Relaxed structures: I-4 Ni3P(110) on Pm-3m Ti3AlC(100)

2 cells of Ni3P(110) on 3 of Ti3AlC(100), with [001] along [010]; the film is strained by −0.1% and −3.6% in the plane and +2.4% along its normal. The learned potential PET-MAD placed the film on the substrate, for up to three pairs of terminations. DFT then relaxed up to 6 Å on each side of the interface, with the rest of the substrate held and the rest of the film rigid, and the same atoms of each slab alone.

The interface (9 Al, 9 C, 48 Ni, 16 P and 27 Ti atoms), relaxed in r2SCAN+rVV10:
109
Lattice="4.163 0 0 0 12.4889 0 0 0 38.4" pbc="T T F"
Ti 2.081 2.083 7.522
Ti 2.081 6.246 7.522
Ti 2.081 10.409 7.522
Al 0.003 0.002 7.605
Al 0.003 4.165 7.605
Al 0.003 8.328 7.605
Ti 2.085 -0.001 9.546
Ti 0 2.081 9.545
C 2.082 2.081 9.536
Ti 2.085 4.162 9.546
Ti 0 6.244 9.545
C 2.082 6.244 9.536
Ti 2.085 8.325 9.546
Ti 0 10.407 9.545
C 2.082 10.407 9.536
Al 0.001 0.003 11.619
Ti 2.084 2.082 11.611
Al 0.001 4.166 11.619
Ti 2.084 6.245 11.611
Al 0.001 8.329 11.619
Ti 2.084 10.408 11.611
Ti 0.006 2.08 13.665
C 2.088 2.08 13.691
Ti 2.083 4.162 13.677
C 2.088 6.242 13.699
Ti 0.006 6.253 13.666
Ti 2.091 8.324 13.654
Ti 0.007 10.398 13.668
C 2.088 10.406 13.69
Ti 2.087 12.487 13.673
Ti 2.08 2.072 15.754
Al 0.009 4.162 15.773
Ti 2.089 6.273 15.768
Al 0.01 8.317 15.779
Ti 2.097 10.379 15.753
Al 0.009 12.487 15.778
C 1.992 2.061 17.786
C 2.144 6.247 17.829
C 2.161 10.395 17.796
Ti 2.12 4.152 17.916
Ti 0.071 10.413 17.908
Ti 4.074 2.068 18.011
Ti 0.061 6.244 17.971
Ti 2.12 12.483 17.953
Ti 2.002 8.324 18.072
Ni 3.837 8.238 19.545
Ni 1.624 2.005 19.686
Ni 0.315 4.319 19.681
Ni 2.42 10.588 19.725
Ni 2.349 6.067 19.797
Ni 0.254 12.299 19.825
P 2.482 3.832 20.382
P 0.392 10.051 20.401
P 2.411 0.246 20.663
P 0.327 6.504 20.675
Ni 3.697 2.09 21.016
Ni 1.678 8.329 20.957
Ni 3.495 4.951 21.918
Ni 1.418 11.18 21.927
Ni 1.339 3.611 22.168
Ni 3.418 9.859 22.179
Ni 1.466 1.265 22.402
Ni 3.551 7.513 22.418
Ni 1.481 6.245 22.54
Ni 3.557 12.482 22.551
Ni 3.542 2.648 23.387
Ni 1.458 8.887 23.363
P 2.42 4.513 23.798
P 0.342 10.761 23.803
P 2.556 0.969 24.33
P 0.482 7.216 24.335
Ni 0.32 4.942 24.385
Ni 2.402 11.183 24.393
Ni 0.476 0.355 24.772
Ni 1.409 2.765 24.764
Ni 2.56 6.597 24.769
Ni 3.49 9.006 24.757
Ni 3.487 2.121 26.146
Ni 2.547 4.553 26.108
Ni 1.405 8.366 26.146
Ni 0.465 10.797 26.108
Ni 0.322 6.189 26.474
Ni 2.403 12.433 26.474
P 0.46 3.926 26.555
P 2.541 10.17 26.555
P 0.314 0.38 27.099
P 2.395 6.624 27.099
Ni 1.476 2.239 27.446
Ni 3.558 8.484 27.446
Ni 1.436 4.883 28.331
Ni 3.518 11.127 28.331
Ni 3.511 3.623 28.463
Ni 1.43 9.868 28.463
Ni 3.528 1.268 28.815
Ni 3.552 6.23 28.834
Ni 1.447 7.513 28.815
Ni 1.471 12.475 28.834
Ni 1.509 2.554 29.811
Ni 3.59 8.798 29.811
P 0.42 4.382 30.309
P 2.502 10.626 30.309
Ni 2.495 4.945 30.659
Ni 0.413 11.189 30.659
P 0.498 0.875 30.792
P 2.579 7.12 30.792
Ni 2.571 0.216 30.97
Ni 3.509 2.643 30.951
Ni 0.489 6.46 30.97
Ni 1.427 8.888 30.951

The strained slab of I-4 Ni3P(110) alone (48 Ni and 16 P atoms), relaxed in r2SCAN+rVV10:
64
Lattice="4.163 0 0 0 12.4889 0 0 0 25.6" pbc="T T F"
Ni 1.446 2.205 7.266
Ni 0.511 4.638 7.252
Ni 3.527 8.45 7.266
Ni 2.593 10.883 7.252
P 2.608 3.967 7.402
P 0.526 10.211 7.402
Ni 2.53 6.136 7.574
Ni 0.449 12.38 7.574
P 2.54 0.475 7.884
P 0.459 6.72 7.884
Ni 3.62 2.294 8.405
Ni 1.538 8.539 8.405
Ni 1.477 3.604 9.394
Ni 3.582 4.873 9.388
Ni 3.558 9.849 9.394
Ni 1.501 11.117 9.388
Ni 1.467 1.245 9.745
Ni 3.548 7.489 9.745
Ni 1.475 6.21 9.879
Ni 3.557 12.455 9.879
Ni 3.606 2.619 10.776
Ni 1.524 8.863 10.776
P 2.437 4.465 11.132
P 0.356 10.709 11.132
P 2.579 0.935 11.647
P 0.498 7.179 11.647
Ni 0.361 4.912 11.76
Ni 2.443 11.156 11.76
Ni 0.503 0.332 12.108
Ni 1.457 2.734 12.132
Ni 2.585 6.577 12.108
Ni 3.539 8.978 12.132
Ni 3.525 2.111 13.492
Ni 2.585 4.543 13.454
Ni 1.443 8.356 13.492
Ni 0.503 10.787 13.454
Ni 0.36 6.179 13.819
Ni 2.441 12.423 13.819
P 0.498 3.916 13.901
P 2.579 10.16 13.901
P 0.352 0.37 14.444
P 2.433 6.614 14.444
Ni 1.515 2.229 14.791
Ni 3.596 8.474 14.791
Ni 1.474 4.873 15.676
Ni 3.556 11.117 15.676
Ni 3.55 3.613 15.809
Ni 1.468 9.858 15.809
Ni 3.567 1.258 16.16
Ni 3.59 6.22 16.179
Ni 1.485 7.503 16.16
Ni 1.509 12.465 16.179
Ni 1.547 2.544 17.156
Ni 3.628 8.789 17.156
P 0.459 4.372 17.654
P 2.54 10.616 17.654
Ni 2.533 4.935 18.004
Ni 0.452 11.18 18.004
P 0.536 0.865 18.137
P 2.617 7.11 18.137
Ni 2.609 0.206 18.315
Ni 3.547 2.633 18.296
Ni 0.527 6.451 18.315
Ni 1.465 8.878 18.296

The interface (9 Al, 9 C, 48 Ni, 16 P and 27 Ti atoms), relaxed in r2SCAN+rVV10:
109
Lattice="4.163 0 0 0 12.4889 0 0 0 38.4" pbc="T T F"
C 2.081 2.08 7.53
C 2.081 6.243 7.53
C 2.081 10.406 7.53
Ti 4.162 2.081 7.818
Ti 2.08 4.161 7.817
Ti 4.162 6.244 7.818
Ti 2.08 8.324 7.817
Ti 4.162 10.407 7.818
Ti 2.08 12.487 7.817
Al 4.162 0.001 9.717
Ti 2.08 2.081 9.747
Al 4.162 4.164 9.717
Ti 2.08 6.244 9.747
Al 4.162 8.327 9.717
Ti 2.08 10.407 9.747
Ti 2.083 -0.001 11.814
C 2.078 2.08 11.802
Ti 4.159 2.078 11.813
Ti 2.083 4.162 11.814
C 2.078 6.243 11.802
Ti 4.159 6.241 11.813
Ti 2.083 8.325 11.814
C 2.078 10.406 11.802
Ti 4.159 10.404 11.813
Al 0.005 0.006 13.869
Ti 2.082 2.082 13.896
Al 0.005 4.151 13.877
Ti 2.084 6.265 13.88
Al 0.005 8.323 13.882
Ti 2.085 10.376 13.87
Ti 2.095 -0.001 15.907
Ti 2.09 4.156 15.933
Ti 0.017 6.236 15.941
Ti 0.013 10.418 15.936
C 2.088 10.404 15.926
Ti 0.007 2.067 16.027
C 2.094 2.074 16.002
C 2.095 6.242 15.952
Ti 2.111 8.322 16.057
Al 0.045 4.205 17.887
Al 0.043 12.435 17.93
Ti 2.206 6.181 18.023
Al 4.127 8.329 18.025
Ti 2.212 10.47 17.971
Ti 2.023 2.068 18.092
Ni 4.026 2.01 19.299
Ni 1.927 8.275 19.277
Ni 0.486 10.694 19.75
Ni 2.66 4.351 19.781
Ni 0.466 5.981 19.896
Ni 2.587 12.302 19.909
P 0.596 3.768 20.376
P 2.599 10.064 20.413
P 0.499 0.326 20.648
P 2.544 6.562 20.625
Ni 3.929 8.345 20.8
Ni 1.859 2.078 20.873
Ni 1.579 4.937 21.949
Ni 3.638 11.198 21.97
Ni 3.584 3.611 22.162
Ni 1.464 9.873 22.184
Ni 3.674 1.257 22.419
Ni 1.59 7.512 22.384
Ni 1.609 0.018 22.545
Ni 3.689 6.255 22.512
Ni 1.603 2.635 23.314
Ni 3.666 8.872 23.276
P 0.494 4.517 23.787
P 2.572 10.751 23.805
P 0.63 0.981 24.328
P 2.706 7.224 24.306
Ni 2.558 4.952 24.378
Ni 0.474 11.184 24.389
Ni 3.632 2.769 24.738
Ni 1.544 9 24.738
Ni 2.71 0.356 24.767
Ni 0.619 6.598 24.751
Ni 1.548 2.122 26.134
Ni 0.608 4.554 26.096
Ni 3.629 8.366 26.134
Ni 2.689 10.798 26.096
P 2.684 3.926 26.543
Ni 2.546 6.189 26.462
P 0.602 10.171 26.543
Ni 0.464 12.434 26.462
P 2.538 0.38 27.087
P 0.456 6.625 27.087
Ni 3.7 2.24 27.433
Ni 1.619 8.484 27.433
Ni 3.66 4.883 28.318
Ni 1.579 11.128 28.318
Ni 1.572 3.624 28.451
Ni 3.654 9.868 28.451
Ni 1.589 1.269 28.802
Ni 1.613 6.231 28.822
Ni 3.671 7.513 28.802
Ni 3.695 12.475 28.822
Ni 3.732 2.555 29.798
Ni 1.651 8.799 29.798
P 2.644 4.382 30.296
P 0.563 10.627 30.296
Ni 0.556 4.946 30.646
Ni 2.637 11.19 30.646
P 2.721 0.876 30.779
P 0.64 7.12 30.779
Ni 1.57 2.644 30.938
Ni 3.651 8.888 30.938
Ni 0.632 0.217 30.958
Ni 2.713 6.461 30.958
